Relaxed surfaces of SrS3Th3Ru (P4/mmm)

Miller indices refer to the conventional cell with roughly a = 4.1 Å, c = 11.6 Å. A slab's termination, or an adsorbate's site, needn't be the most stable one. Unless it was free, the lattice is the bulk crystal's, which may come from another functional.

A (001) slab with SSr beyond the crystal's formula (RuS4Sr2Th3), relaxed in r2SCAN+rVV10:
10
Lattice="4.0977 0 0 0 4.0977 0 0 0 27.2491" pbc="T T F"
Sr 0 0 7.771
S 2.049 2.049 7.831
S 0 0 10.654
Th 2.049 2.049 10.856
Th 0 0 13.625
Ru 2.049 2.049 13.625
Th 2.049 2.049 16.394
S 0 0 16.595
S 2.049 2.049 19.418
Sr 0 0 19.479

A (001) slab with RuS2Th3 beyond the crystal's formula (Ru2S5SrTh6), relaxed in r2SCAN+rVV10:
14
Lattice="4.0977 0 0 0 4.0977 0 0 0 33.0916" pbc="T T F"
S 0 0 7.637
Th 2.049 2.049 7.947
Ru 2.049 2.049 10.573
Th 0 0 10.66
Th 2.049 2.049 13.538
S 0 0 13.637
Sr 0 0 16.546
S 2.049 2.049 16.546
S 0 0 19.455
Th 2.049 2.049 19.554
Th 0 0 22.432
Ru 2.049 2.049 22.518
Th 2.049 2.049 25.145
S 0 0 25.455
